Relaxed crystal structures

ZrCu (Pm-3m), relaxed in PBE:
{"group": "Pm-3m", "cell": {"a": 3.272}, "sites": [["Cu", "1a", 0, 0, 0], ["Zr", "1b", 0.5, 0.5, 0.5]]}

Hf4OsCu3 (Im-3m), relaxed in PBE:
{"group": "Im-3m", "cell": {"a": 6.499}, "sites": [["Os", "2a", 0, 0, 0], ["Cu", "6b", 0, 0.5, 0.5], ["Hf", "8c", 0.25, 0.25, 0.25]]}

Hf4ReCu3 (Im-3m), relaxed in PBE:
{"group": "Im-3m", "cell": {"a": 6.506}, "sites": [["Re", "2a", 0, 0, 0], ["Cu", "6b", 0, 0.5, 0.5], ["Hf", "8c", 0.25, 0.25, 0.25]]}

Hf4ReCu3 (I41/amd), relaxed in PBE:
{"group": "I4_1/amd", "origin": 1, "cell": {"a": 6.485, "c": 13.15}, "sites": [["Re", "4a", 0, 0, 0], ["Cu", "4b", 0, 0, 0.5], ["Cu", "8e", 0, 0, 0.2495], ["Hf", "16f", 0.248, 0.25, 0.125]]}

Hf4OsCu3 (I41/amd), relaxed in PBE:
{"group": "I4_1/amd", "origin": 1, "cell": {"a": 6.524, "c": 12.919}, "sites": [["Os", "4a", 0, 0, 0], ["Cu", "4b", 0, 0, 0.5], ["Cu", "8e", 0, 0, 0.2528], ["Hf", "16f", 0.2475, 0.25, 0.125]]}

Hf4OsCu3 (P4/mmm), relaxed in PBE:
{"group": "P4/mmm", "cell": {"a": 6.53, "c": 3.222}, "sites": [["Os", "1a", 0, 0, 0], ["Cu", "1c", 0.5, 0.5, 0], ["Cu", "2f", 0, 0.5, 0], ["Hf", "4k", 0.2487, 0.2487, 0.5]]}
